Relaxed surfaces of MnS (Fm-3m)

Miller indices refer to the conventional cell with roughly a = 5.2 Å. A slab's termination, or an adsorbate's site, needn't be the most stable one. Unless it was free, the lattice is the bulk crystal's, which may come from another functional.

A (100) slab (12 Mn and 12 S atoms), relaxed in r2SCAN+rVV10+U:
24
Lattice="3.6836 0 0 0 7.3406 0 0 0 27.2798" pbc="T T F"
S 0 3.646 7.07
S 0 7.316 7.07
Mn 1.842 1.79 7.27
Mn 1.842 5.46 7.27
Mn 0 0.03 9.665
Mn 0 3.7 9.665
S 1.842 1.853 9.771
S 1.842 5.523 9.771
S 0 0.007 12.323
S 0 3.677 12.323
Mn 1.842 1.834 12.371
Mn 1.842 5.505 12.371
Mn 0 0.04 14.909
Mn 0 3.711 14.909
S 1.842 1.868 14.957
S 1.842 5.538 14.957
S 0 0.022 17.509
S 0 3.692 17.509
Mn 1.842 1.845 17.615
Mn 1.842 5.516 17.615
Mn 0 0.085 20.01
Mn 0 3.755 20.01
S 1.842 1.899 20.21
S 1.842 5.57 20.21
